Relaxed surfaces of Ba3CrN3 (P63/m)

Miller indices refer to the conventional cell with roughly a = 8.3 Å, c = 5.5 Å. A slab's termination, or an adsorbate's site, needn't be the most stable one. Unless it was free, the lattice is the bulk crystal's, which may come from another functional.

A (0001) slab with Ba8 beyond the crystal's formula (32 Ba, 8 Cr and 24 N atoms), relaxed in r2SCAN:
64
Lattice="8.3445 0 0 0 14.4531 0 0 0 32.1209" pbc="T T F"
Ba 1.095 3.489 7.874
N 0.98 3.46 10.439
Ba 2.235 9.081 10.503
Ba 2.604 0.693 10.617
Ba 6.594 2.334 10.572
Ba 6.926 7.733 10.581
Ba 7.209 11.986 10.575
Ba 3.52 4.905 10.688
Cr 0.206 4.972 10.723
N 6.846 5.024 10.832
N 1.11 6.429 10.777
N 3.262 1.084 13.209
N 1.678 9.662 13.19
Cr 8.305 9.752 13.229
N 7.501 11.277 13.151
N 5.924 2.41 13.286
Cr 4.215 2.516 13.28
Ba 0.895 2.758 13.329
N 3.461 4.052 13.311
N 7.379 8.317 13.293
Ba 6.063 5.315 13.408
Ba 1.554 6.782 13.418
Ba 4.953 9.87 13.415
Ba 1.795 12.518 13.388
Ba 5.73 14.026 13.464
Ba 2.677 0.707 16.06
Ba 6.548 2.166 16.06
N 0.842 3.393 16.06
Ba 3.376 4.712 16.06
Cr 0.049 4.913 16.06
N 6.685 4.987 16.06
N 0.951 6.365 16.06
Ba 6.871 7.895 16.06
Ba 2.251 9.38 16.06
N 4.9 10.598 16.06
Ba 7.463 11.869 16.06
Cr 4.123 12.131 16.06
N 2.407 12.216 16.06
N 5.064 13.568 16.06
Ba 6.063 5.315 18.713
Ba 1.554 6.782 18.703
Ba 4.953 9.87 18.706
Ba 1.795 12.518 18.733
Ba 5.73 14.026 18.657
N 5.924 2.41 18.835
Cr 4.215 2.516 18.841
Ba 0.895 2.758 18.792
N 3.461 4.052 18.81
N 7.379 8.317 18.828
N 3.262 1.084 18.912
N 1.678 9.662 18.931
Cr 8.305 9.752 18.891
N 7.501 11.277 18.97
N 6.846 5.024 21.289
N 1.11 6.429 21.344
Ba 3.52 4.905 21.433
Cr 0.206 4.972 21.397
Ba 2.604 0.693 21.504
Ba 6.594 2.334 21.549
Ba 6.926 7.733 21.54
Ba 7.209 11.986 21.545
Ba 2.235 9.081 21.618
N 0.98 3.46 21.682
Ba 1.095 3.489 24.247

A (0001) slab with Ba6 beyond the crystal's formula (30 Ba, 8 Cr and 24 N atoms), relaxed in r2SCAN:
62
Lattice="8.3445 0 0 0 14.4531 0 0 0 32.1209" pbc="T T F"
Ba 1.018 5.955 7.883
Ba 2.435 1.008 10.488
N 1.078 6.337 10.51
Ba 6.676 2.266 10.566
Ba 6.82 7.703 10.593
Ba 2.13 9.222 10.566
N 0.977 3.371 10.79
Ba 3.518 4.773 10.761
Cr 0.181 4.889 10.779
N 6.816 4.959 10.854
N 3.268 0.933 13.133
N 5.956 2.19 13.22
N 1.668 9.566 13.19
Cr 4.249 2.337 13.253
N 7.374 8.159 13.261
Cr 8.295 9.609 13.312
Ba 1.643 12.465 13.344
Ba 5.703 13.759 13.253
Ba 0.907 2.608 13.417
N 3.517 3.885 13.354
Ba 6.065 5.195 13.43
Ba 1.529 6.688 13.398
Ba 4.996 9.795 13.444
N 7.498 11.102 13.481
Ba 2.755 0.609 16.06
Ba 6.534 1.963 16.06
N 0.854 3.291 16.06
Ba 3.386 4.603 16.06
Cr 0.044 4.798 16.06
N 6.681 4.853 16.06
N 0.941 6.257 16.06
Ba 6.897 7.795 16.06
Ba 2.241 9.341 16.06
N 4.855 10.545 16.06
Ba 7.447 11.855 16.06
Cr 4.119 12.089 16.06
N 2.408 12.207 16.06
N 5.085 13.509 16.06
N 7.498 11.102 18.64
Ba 0.907 2.608 18.704
Ba 6.065 5.195 18.691
Ba 1.529 6.688 18.723
Ba 4.996 9.795 18.677
N 3.517 3.885 18.767
Cr 8.295 9.609 18.809
Ba 1.643 12.465 18.777
N 5.956 2.19 18.9
Cr 4.249 2.337 18.868
N 7.374 8.159 18.86
N 1.668 9.566 18.931
Ba 5.703 13.759 18.868
N 3.268 0.933 18.988
N 0.977 3.371 21.331
Cr 0.181 4.889 21.341
N 6.816 4.959 21.267
Ba 3.518 4.773 21.36
Ba 6.82 7.703 21.528
Ba 2.435 1.008 21.633
Ba 6.676 2.266 21.554
N 1.078 6.337 21.611
Ba 2.13 9.222 21.555
Ba 1.018 5.955 24.238

A (0001) slab with Ba6 beyond the crystal's formula (30 Ba, 8 Cr and 24 N atoms), relaxed in r2SCAN:
62
Lattice="8.3445 0 0 0 14.4531 0 0 0 26.6806" pbc="T T F"
Ba 2.42 0.882 7.82
Ba 6.927 7.565 7.848
Ba 2.209 8.947 7.797
Ba 6.665 2.214 7.854
Ba 3.428 4.716 7.913
Ba 7.125 11.798 7.874
N 0.975 3.285 8.04
N 1.089 6.29 8.044
Cr 0.198 4.817 8.077
N 6.833 4.877 8.081
N 7.487 11.162 10.437
N 3.23 0.979 10.475
N 5.902 2.281 10.549
Cr 4.193 2.405 10.548
N 1.667 9.551 10.456
Cr 8.293 9.639 10.506
N 3.461 3.948 10.601
N 7.368 8.204 10.563
Ba 1.781 12.431 10.623
Ba 0.864 2.632 10.684
Ba 6.048 5.189 10.658
Ba 1.538 6.652 10.69
Ba 4.936 9.723 10.722
Ba 5.654 13.912 10.713
Ba 2.663 0.602 13.34
Ba 6.502 2.07 13.34
N 0.821 3.316 13.34
Ba 3.363 4.625 13.34
Cr 0.019 4.826 13.34
N 6.655 4.889 13.34
N 0.919 6.279 13.34
Ba 6.864 7.781 13.34
Ba 2.208 9.286 13.34
N 4.863 10.506 13.34
Ba 7.439 11.791 13.34
Cr 4.087 12.036 13.34
N 2.371 12.128 13.34
N 5.027 13.474 13.34
Ba 0.864 2.632 15.997
Ba 6.048 5.189 16.023
Ba 1.538 6.652 15.99
Ba 4.936 9.723 15.958
Ba 5.654 13.912 15.967
N 5.902 2.281 16.132
Cr 4.193 2.405 16.132
N 3.461 3.948 16.08
N 7.368 8.204 16.117
Ba 1.781 12.431 16.058
N 3.23 0.979 16.206
N 1.667 9.551 16.224
Cr 8.293 9.639 16.175
N 7.487 11.162 16.244
N 0.975 3.285 18.641
Cr 0.198 4.817 18.604
N 6.833 4.877 18.599
N 1.089 6.29 18.637
Ba 6.665 2.214 18.827
Ba 3.428 4.716 18.768
Ba 6.927 7.565 18.833
Ba 7.125 11.798 18.807
Ba 2.42 0.882 18.861
Ba 2.209 8.947 18.884

A (0001) slab with Ba4 beyond the crystal's formula (28 Ba, 8 Cr and 24 N atoms), relaxed in r2SCAN:
60
Lattice="8.3445 0 0 0 14.4531 0 0 0 26.6806" pbc="T T F"
Ba 2.401 0.991 7.786
Ba 6.665 2.278 7.828
Ba 3.427 4.772 7.932
Ba 6.896 7.666 7.912
Ba 2.146 8.961 7.891
N 0.954 3.361 8.029
Cr 0.176 4.893 8.074
N 6.812 4.951 8.095
N 1.064 6.371 8.061
N 3.236 0.94 10.406
N 5.919 2.195 10.489
Cr 4.212 2.348 10.511
N 1.66 9.534 10.46
Ba 5.671 13.778 10.536
N 3.484 3.899 10.587
N 7.342 8.148 10.566
Cr 8.287 9.582 10.606
Ba 1.62 12.43 10.599
Ba 0.867 2.62 10.669
Ba 6.04 5.171 10.681
Ba 1.535 6.637 10.734
Ba 4.996 9.795 10.729
N 7.497 11.078 10.766
Ba 2.692 0.6 13.34
Ba 6.494 1.938 13.34
N 0.818 3.24 13.34
Ba 3.362 4.548 13.34
Cr 0 4.743 13.34
N 6.637 4.798 13.34
N 0.891 6.2 13.34
Ba 6.876 7.746 13.34
Ba 2.218 9.344 13.34
N 4.831 10.551 13.34
Ba 7.423 11.846 13.34
Cr 4.09 12.092 13.34
N 2.378 12.201 13.34
N 5.051 13.516 13.34
Ba 1.535 6.637 15.947
N 7.497 11.078 15.915
Ba 0.867 2.62 16.011
Ba 6.04 5.171 16
Ba 4.996 9.795 15.952
N 3.484 3.899 16.094
N 7.342 8.148 16.115
Cr 8.287 9.582 16.075
Ba 1.62 12.43 16.082
Ba 5.671 13.778 16.144
N 5.919 2.195 16.192
Cr 4.212 2.348 16.17
N 1.66 9.534 16.22
N 3.236 0.94 16.275
Cr 0.176 4.893 18.606
N 6.812 4.951 18.585
N 1.064 6.371 18.619
N 0.954 3.361 18.652
Ba 3.427 4.772 18.749
Ba 6.896 7.666 18.769
Ba 2.146 8.961 18.789
Ba 2.401 0.991 18.894
Ba 6.665 2.278 18.852

A (0001) slab (12 Ba, 4 Cr and 12 N atoms), relaxed in r2SCAN:
28
Lattice="8.3445 0 0 -4.1722 7.2265 0 0 0 23.9605" pbc="T T F"
Ba 2.667 0.462 7.888
Ba 6.61 2.079 7.888
Ba 3.239 4.686 7.888
N 0.786 3.296 8.051
Cr 0 4.818 8.083
N -1.71 4.898 8.051
N 0.924 6.259 8.051
N 3.225 0.984 10.517
N 5.88 2.301 10.517
Cr 4.172 2.409 10.488
N 3.412 3.942 10.517
Ba 0.865 2.628 10.646
Ba -2.328 5.164 10.646
Ba 1.464 6.661 10.646
Ba 2.708 0.565 13.315
Ba 6.501 2.063 13.315
Ba 3.308 4.598 13.315
N 0.76 3.285 13.444
N -1.707 4.926 13.444
N 0.947 6.242 13.444
Cr 0 4.818 13.473
N 3.248 0.968 15.91
N 5.883 2.329 15.91
Cr 4.172 2.409 15.878
N 3.386 3.93 15.91
Ba 0.933 2.541 16.073
Ba -2.438 5.148 16.073
Ba 1.505 6.764 16.073

A (0001) slab with Ba2 beyond the crystal's formula (26 Ba, 8 Cr and 24 N atoms), relaxed in r2SCAN:
58
Lattice="8.3445 0 0 0 14.4531 0 0 0 29.4008" pbc="T T F"
Ba 7.42 11.287 7.913
N 7.632 11.057 10.368
Ba 5.54 14.158 10.547
Ba 0.858 2.509 10.644
Ba 1.591 6.604 10.649
Cr 0.048 9.532 10.65
Ba 4.998 9.617 10.613
Ba 1.89 12.336 10.566
Ba 5.922 5.191 10.661
N 7.453 8.112 10.741
N 3.191 1.074 10.842
N 5.803 2.438 10.838
N 3.3 4.044 10.812
N 1.75 9.454 10.76
Cr 4.094 2.528 10.872
N 4.968 10.515 13.147
Ba 7.489 11.822 13.219
Cr 4.185 12.041 13.168
N 2.474 12.131 13.197
N 5.122 13.469 13.207
Cr 0.002 4.791 13.298
N 6.641 4.919 13.299
N 0.956 6.214 13.281
Ba 6.905 7.779 13.35
Ba 2.665 0.575 13.417
Ba 6.48 2.066 13.417
N 0.745 3.251 13.373
Ba 2.343 9.256 13.357
Ba 3.304 4.59 13.452
Ba 5.04 9.863 15.949
Ba 6.001 5.197 16.044
N 7.599 11.202 16.028
Ba 1.865 12.387 15.984
Ba 5.68 13.878 15.984
Ba 1.439 6.674 16.051
N 7.389 8.239 16.12
N 1.703 9.534 16.101
Cr 8.343 9.662 16.102
N 3.222 0.984 16.194
N 5.87 2.322 16.204
Cr 4.16 2.412 16.232
Ba 0.856 2.631 16.181
N 3.377 3.938 16.254
Cr 4.251 11.925 18.529
N 6.594 4.999 18.64
N 5.044 10.409 18.588
N 2.541 12.016 18.563
N 5.154 13.379 18.559
N 0.891 6.341 18.66
Ba 2.422 9.262 18.74
Ba 6.455 2.117 18.835
Ba 3.347 4.836 18.788
Cr 8.296 4.921 18.751
Ba 6.753 7.849 18.752
Ba 7.486 11.944 18.756
Ba 2.805 0.295 18.854
N 0.712 3.396 19.032
Ba 0.924 3.166 21.488

A (0001) slab with Ba2 beyond the crystal's formula (26 Ba, 8 Cr and 24 N atoms), relaxed in r2SCAN:
58
Lattice="8.3445 0 0 0 14.4531 0 0 0 26.6806" pbc="T T F"
Ba 2.364 0.941 7.847
Ba 7.393 7.683 7.814
Ba 6.591 2.181 7.869
Ba 3.426 4.78 7.947
N 6.792 4.887 8.043
N 0.878 3.131 8.05
Cr 0.144 4.691 8.09
N 1.09 6.096 8.127
N 3.257 0.967 10.432
N 5.945 2.201 10.533
Cr 4.241 2.37 10.534
N 7.275 8.152 10.456
N 3.525 3.926 10.58
Ba 6.102 5.224 10.635
Ba 1.57 6.821 10.639
Ba 4.86 9.777 10.599
Ba 1.562 12.336 10.63
Ba 5.686 13.775 10.63
Ba 0.895 2.645 10.727
Cr 8.144 9.626 10.661
N 7.311 11.115 10.724
N 1.504 9.64 10.761
Ba 2.713 0.581 13.34
Ba 6.513 2.065 13.34
N 0.843 3.355 13.34
Ba 3.373 4.645 13.34
Cr 0.039 4.865 13.34
N 6.673 4.915 13.34
N 0.946 6.312 13.34
Ba 6.823 7.814 13.34
Ba 2.192 9.29 13.34
N 4.776 10.495 13.34
Ba 7.351 11.767 13.34
Cr 4.047 12.043 13.34
N 2.344 12.197 13.34
N 5.018 13.462 13.34
N 1.504 9.64 15.92
Ba 0.895 2.645 15.954
Ba 6.102 5.224 16.046
Ba 1.57 6.821 16.041
Cr 8.144 9.626 16.019
N 7.311 11.115 15.956
N 5.945 2.201 16.148
Cr 4.241 2.37 16.146
N 3.525 3.926 16.1
Ba 4.86 9.777 16.082
Ba 1.562 12.336 16.05
Ba 5.686 13.775 16.051
N 3.257 0.967 16.248
N 7.275 8.152 16.225
N 0.878 3.131 18.63
Cr 0.144 4.691 18.59
N 6.792 4.887 18.638
N 1.09 6.096 18.554
Ba 3.426 4.78 18.733
Ba 2.364 0.941 18.833
Ba 6.591 2.181 18.812
Ba 7.393 7.683 18.866

A (0001) slab with Ba4 beyond the crystal's formula (28 Ba, 8 Cr and 24 N atoms), relaxed in r2SCAN:
60
Lattice="8.3445 0 0 0 14.4531 0 0 0 29.4008" pbc="T T F"
Ba 2.508 9.644 7.915
Ba 7.084 7.715 7.995
N 7.564 8.176 10.449
N 1.894 9.553 10.365
Cr 0.184 9.6 10.548
Ba 5.528 14.072 10.496
Ba 0.795 2.594 10.633
Ba 1.727 6.51 10.629
Ba 1.745 12.635 10.588
Ba 5.84 5.052 10.72
Ba 5.232 9.93 10.667
N 3.088 0.99 10.784
N 7.747 11.088 10.781
N 5.724 2.329 10.85
Cr 4.015 2.427 10.876
N 3.248 3.959 10.873
N 4.966 10.597 13.221
Cr 4.183 12.119 13.187
N 2.47 12.195 13.174
N 5.118 13.547 13.193
N 0.707 3.258 13.35
Cr 8.311 4.798 13.348
N 0.924 6.223 13.302
Ba 6.952 7.781 13.282
Ba 2.364 9.324 13.255
Ba 7.533 11.914 13.308
Ba 2.653 0.62 13.415
Ba 6.449 2.01 13.414
N 6.605 4.931 13.378
Ba 3.277 4.594 13.496
Ba 5.067 9.86 15.905
N 1.739 9.522 16.023
Ba 1.895 12.444 15.987
Ba 5.692 13.833 15.985
Ba 0.811 2.539 16.093
Ba 5.98 5.129 16.146
Ba 1.392 6.672 16.119
N 7.421 8.23 16.099
Cr 0.033 9.655 16.053
N 7.637 11.195 16.051
N 3.227 0.906 16.208
Cr 4.162 2.334 16.214
N 5.875 2.258 16.227
N 3.378 3.856 16.18
N 5.096 10.494 18.528
Cr 4.33 12.026 18.525
N 0.598 3.365 18.619
N 2.621 12.124 18.551
N 5.256 13.463 18.617
Ba 3.113 4.523 18.734
Ba 2.505 9.401 18.681
Ba 6.6 1.818 18.813
Ba 6.617 7.943 18.772
Ba 7.549 11.859 18.767
Ba 2.817 0.381 18.905
Cr 8.161 4.853 18.853
N 6.45 4.9 19.036
N 0.78 6.277 18.952
Ba 1.26 6.738 21.406
Ba 5.837 4.81 21.486

A (0001) slab with Ba8 beyond the crystal's formula (32 Ba, 8 Cr and 24 N atoms), relaxed in r2SCAN:
64
Lattice="8.3445 0 0 0 14.4531 0 0 0 29.4008" pbc="T T F"
Ba 6.82 2.096 7.828
Ba 3.031 0.156 7.94
Ba 2.989 4.407 7.907
Ba 7.415 11.511 7.942
Cr 4.339 2.337 10.44
N 6.056 2.277 10.371
N 3.527 3.848 10.384
N 3.421 0.885 10.485
Ba 6.062 5.329 10.489
N 7.391 11.24 10.496
Ba 1.341 6.911 10.591
Ba 4.839 9.703 10.645
Ba 0.945 2.448 10.692
N 7.248 8.278 10.798
Cr 8.155 9.72 10.794
Ba 1.798 12.325 10.82
Ba 5.87 13.788 10.787
N 1.51 9.628 10.949
N 6.645 4.942 13.138
Ba 6.527 2.1 13.241
N 0.802 3.344 13.211
Ba 3.348 4.642 13.156
Cr 0.013 4.871 13.189
N 0.944 6.303 13.231
Ba 2.771 0.525 13.31
Ba 6.776 7.841 13.417
N 4.917 10.431 13.414
Cr 4.168 11.969 13.433
N 5.124 13.395 13.394
Ba 2.29 9.227 13.494
Ba 7.471 11.77 13.492
N 2.462 12.1 13.464
N 5.883 2.353 15.937
Ba 0.874 2.683 15.909
Ba 6.055 5.226 15.907
N 3.22 1.058 16.007
Cr 4.176 2.484 15.968
N 3.428 4.022 15.987
Ba 1.568 6.612 15.984
Ba 5.574 13.928 16.091
N 7.401 8.15 16.169
Cr 8.331 9.582 16.212
Ba 4.996 9.812 16.244
N 7.543 11.109 16.19
Ba 1.818 12.353 16.16
N 1.699 9.511 16.263
N 6.835 4.825 18.452
Ba 2.475 0.665 18.613
Ba 6.547 2.128 18.581
Cr 0.19 4.733 18.607
N 1.097 6.175 18.603
Ba 7.4 12.005 18.709
Ba 3.505 4.75 18.756
Ba 7.003 7.542 18.81
N 0.954 3.213 18.905
Ba 2.283 9.124 18.912
N 4.923 13.568 18.916
N 4.818 10.605 19.017
Cr 4.006 12.116 18.961
N 2.289 12.176 19.03
Ba 0.929 2.942 21.459
Ba 5.355 10.046 21.493
Ba 5.314 14.297 21.461
Ba 1.525 12.357 21.572

A (0001) slab with Ba10N2 beyond the crystal's formula (28 Ba, 6 Cr and 20 N atoms), relaxed in r2SCAN:
54
Lattice="8.3445 0 0 0 14.4531 0 0 0 26.6806" pbc="T T F"
Ba 5.122 0.271 7.935
Ba 1.757 2.872 7.919
Ba 1.487 12.317 7.937
Ba 5.761 4.428 7.964
Ba 5.341 10.114 7.971
N 4.178 2.571 8.863
N 0.895 3.292 10.488
N 6.657 4.843 10.495
N 4.815 10.627 10.491
Cr 3.998 12.139 10.512
N 2.279 12.19 10.459
N 4.917 13.594 10.536
Cr 0.036 4.782 10.578
Ba 2.26 9.176 10.579
Ba 2.592 0.743 10.711
Ba 6.478 2.065 10.705
Ba 3.364 4.728 10.695
Ba 6.908 7.697 10.651
N 0.891 6.238 10.762
Ba 7.351 12.037 10.799
N 3.179 1.092 13.34
N 5.856 2.381 13.34
Cr 4.146 2.513 13.34
Ba 0.811 2.722 13.34
N 3.404 4.055 13.34
Ba 6.101 5.211 13.34
Ba 1.535 6.656 13.34
N 7.387 8.182 13.34
N 1.693 9.553 13.34
Cr 8.318 9.618 13.34
Ba 4.963 9.847 13.34
N 7.516 11.145 13.34
Ba 1.794 12.388 13.34
Ba 5.454 13.946 13.34
N 0.891 6.238 15.919
Ba 7.351 12.037 15.882
Ba 2.592 0.743 15.97
Ba 6.478 2.065 15.976
Ba 3.364 4.728 15.986
Ba 6.908 7.697 16.03
Cr 0.036 4.782 16.102
Ba 2.26 9.176 16.101
N 4.917 13.594 16.145
N 0.895 3.292 16.192
N 6.657 4.843 16.186
N 4.815 10.627 16.19
Cr 3.998 12.139 16.168
N 2.279 12.19 16.221
N 4.178 2.571 17.817
Ba 5.122 0.271 18.745
Ba 5.761 4.428 18.717
Ba 5.341 10.114 18.71
Ba 1.487 12.317 18.744
Ba 1.757 2.872 18.761

A (0001) slab with Ba6 beyond the crystal's formula (15 Ba, 3 Cr and 9 N atoms), relaxed in r2SCAN:
27
Lattice="8.3445 0 0 -4.1722 7.2265 0 0 0 26.6806" pbc="T T F"
Ba 1.219 2.638 7.879
Ba -2.497 4.852 7.879
Ba 1.279 6.963 7.879
N 0.819 3.304 10.482
Cr 0 4.818 10.508
N -1.721 4.866 10.482
N 0.902 6.284 10.482
Ba 2.608 0.535 10.724
Ba 6.577 1.991 10.724
Ba 3.332 4.7 10.724
N 3.237 0.966 13.34
N 5.89 2.32 13.34
Cr 4.172 2.409 13.34
Ba 0.857 2.647 13.34
N 3.39 3.94 13.34
Ba -2.308 5.161 13.34
Ba 1.451 6.645 13.34
Ba 2.608 0.535 15.957
Ba 6.577 1.991 15.957
Ba 3.332 4.7 15.957
N 0.819 3.304 16.199
Cr 0 4.818 16.173
N -1.721 4.866 16.199
N 0.902 6.284 16.199
Ba 1.219 2.638 18.802
Ba -2.497 4.852 18.802
Ba 1.279 6.963 18.802

A (0001) slab with Ba10 beyond the crystal's formula (34 Ba, 8 Cr and 24 N atoms), relaxed in r2SCAN:
66
Lattice="8.3445 0 0 0 14.4531 0 0 0 29.4008" pbc="T T F"
Ba 2.974 0.158 7.882
Ba 6.747 2.168 7.852
Ba 2.928 4.479 7.898
Ba 2.295 9.557 7.949
Ba 7.033 11.686 7.895
N 5.974 2.322 10.403
N 3.445 3.886 10.409
N 3.347 0.91 10.467
Cr 4.258 2.373 10.45
Ba 6.014 5.331 10.528
N 1.665 9.613 10.476
N 7.44 11.203 10.475
Cr 8.291 9.71 10.636
Ba 0.892 2.465 10.714
Ba 1.378 6.757 10.687
Ba 4.994 9.671 10.772
Ba 1.752 12.464 10.755
Ba 5.773 13.839 10.763
N 7.413 8.276 10.864
Ba 3.346 4.621 13.222
N 6.613 4.91 13.229
Ba 2.733 0.557 13.329
Ba 6.49 2.07 13.274
N 0.768 3.297 13.278
Cr 8.327 4.824 13.273
N 0.914 6.257 13.296
Ba 6.797 7.796 13.437
Ba 2.268 9.286 13.375
N 4.911 10.471 13.415
Ba 7.48 11.803 13.414
Cr 4.153 12.008 13.407
N 2.442 12.118 13.39
N 5.1 13.44 13.379
N 3.244 1.013 16.021
N 5.902 2.335 16.011
Cr 4.191 2.445 15.994
Ba 0.865 2.65 15.986
N 3.434 3.982 15.986
Ba 6.077 5.167 16.026
Ba 1.547 6.657 15.964
N 7.431 8.196 16.105
Cr 0.018 9.629 16.128
N 7.577 11.156 16.123
Ba 1.854 12.383 16.127
Ba 5.612 13.896 16.072
N 1.731 9.543 16.171
Ba 4.998 9.832 16.178
N 0.932 6.177 18.537
Ba 2.571 0.614 18.638
Ba 6.592 1.989 18.646
Ba 3.351 4.782 18.628
Ba 6.967 7.696 18.714
Ba 7.453 11.989 18.687
Cr 0.054 4.743 18.765
N 0.905 3.25 18.926
N 6.68 4.84 18.924
Ba 2.33 9.122 18.873
N 4.998 13.543 18.934
N 4.899 10.568 18.992
N 2.37 12.131 18.998
Cr 4.087 12.08 18.951
Ba 1.312 2.767 21.506
Ba 6.05 4.896 21.452
Ba 5.417 9.974 21.502
Ba 1.597 12.285 21.549
Ba 5.371 14.295 21.519

A (0001) slab with Ba10 beyond the crystal's formula (34 Ba, 8 Cr and 24 N atoms), relaxed in r2SCAN:
66
Lattice="8.3445 0 0 0 14.4531 0 0 0 32.1209" pbc="T T F"
Ba 6.089 4.677 7.903
Ba 1.597 6.758 8.135
Ba 2.449 0.848 10.442
N 6.674 4.722 10.43
N 0.968 6.11 10.525
Ba 7.183 11.733 10.535
Cr 0.046 4.668 10.586
Ba 6.88 7.643 10.624
Ba 6.662 1.895 10.719
Ba 2.532 9.87 10.659
N 0.832 3.165 10.792
Ba 3.367 4.6 10.799
N 3.205 0.944 13.182
Ba 1.52 6.765 13.246
N 1.711 9.68 13.202
Cr 8.335 9.723 13.244
N 7.483 11.214 13.203
N 5.893 2.236 13.3
Cr 4.181 2.355 13.31
Ba 6.08 5.104 13.347
N 7.454 8.252 13.266
Ba 0.864 2.616 13.435
N 3.459 3.902 13.391
Ba 1.733 12.62 13.41
Ba 5.614 13.822 13.414
Ba 4.993 9.733 13.517
Ba 2.715 0.672 16.06
Ba 6.527 2.026 16.06
N 0.825 3.356 16.06
Ba 3.358 4.733 16.06
Cr 0.034 4.87 16.06
N 6.666 4.937 16.06
N 0.949 6.322 16.06
Ba 6.926 7.801 16.06
Ba 2.228 9.361 16.06
N 4.885 10.573 16.06
Ba 7.464 11.86 16.06
Cr 4.109 12.109 16.06
N 2.395 12.215 16.06
N 5.068 13.535 16.06
Ba 4.993 9.733 18.604
Ba 0.864 2.616 18.685
N 3.459 3.902 18.73
Ba 1.733 12.62 18.711
Ba 5.614 13.822 18.707
N 5.893 2.236 18.821
Cr 4.181 2.355 18.811
Ba 6.08 5.104 18.774
N 3.205 0.944 18.939
Ba 1.52 6.765 18.874
N 7.454 8.252 18.855
N 1.711 9.68 18.919
Cr 8.335 9.723 18.876
N 7.483 11.214 18.918
N 0.832 3.165 21.329
Ba 3.367 4.6 21.322
Ba 6.662 1.895 21.402
Cr 0.046 4.668 21.535
Ba 6.88 7.643 21.497
Ba 2.532 9.87 21.462
N 0.968 6.11 21.595
Ba 7.183 11.733 21.586
Ba 2.449 0.848 21.678
N 6.674 4.722 21.691
Ba 1.597 6.758 23.986
Ba 6.089 4.677 24.218

A (0001) slab with Ba8N2 beyond the crystal's formula (32 Ba, 8 Cr and 26 N atoms), relaxed in r2SCAN:
66
Lattice="8.3445 0 0 0 14.4531 0 0 0 29.4008" pbc="T T F"
Ba 7.088 2.101 7.675
Ba 2.675 0.414 7.833
Ba 2.617 4.198 7.809
Ba 7.461 11.204 7.92
N 1.135 2.314 8.042
Cr 4.339 2.325 10.422
N 6.056 2.27 10.357
N 3.539 3.844 10.42
N 3.435 0.863 10.51
Ba 5.99 5.27 10.489
N 7.394 11.218 10.475
Ba 1.344 6.915 10.634
Ba 0.948 2.411 10.657
Ba 4.841 9.699 10.702
Ba 5.822 13.797 10.704
N 7.265 8.275 10.822
Cr 8.167 9.716 10.817
Ba 1.811 12.332 10.807
N 1.527 9.63 10.957
N 6.631 4.927 13.124
Ba 6.53 2.078 13.219
Ba 3.324 4.607 13.157
Cr -0.001 4.864 13.208
N 0.93 6.299 13.238
Ba 2.775 0.541 13.296
N 0.787 3.351 13.306
Ba 6.777 7.829 13.425
N 4.915 10.452 13.399
Cr 4.168 11.991 13.419
N 5.12 13.417 13.356
Ba 2.292 9.252 13.51
Ba 7.475 11.807 13.463
N 2.463 12.119 13.451
N 5.882 2.334 15.949
Ba 0.87 2.646 15.938
Ba 6.052 5.201 15.891
N 3.225 1.036 16.045
Cr 4.176 2.462 15.982
N 3.429 4.001 16.001
Ba 1.568 6.624 15.976
N 7.557 11.102 16.095
Ba 5.569 13.912 16.104
N 7.415 8.155 16.163
Cr 0.001 9.589 16.193
Ba 5.02 9.846 16.243
Ba 1.815 12.375 16.182
N 1.714 9.526 16.277
N 6.818 4.823 18.444
Ba 6.533 2.121 18.594
Cr 0.178 4.737 18.584
N 1.08 6.178 18.578
Ba 2.522 0.656 18.697
Ba 3.504 4.754 18.699
Ba 7.396 12.042 18.744
Ba 7.001 7.539 18.766
N 0.95 3.235 18.926
Ba 2.354 9.183 18.912
N 4.91 13.591 18.891
N 4.805 10.609 18.98
Cr 4.005 12.128 18.978
N 2.289 12.183 19.044
N 7.21 12.139 21.358
Ba 0.884 3.249 21.481
Ba 5.728 10.255 21.592
Ba 5.67 14.039 21.568
Ba 1.256 12.352 21.726
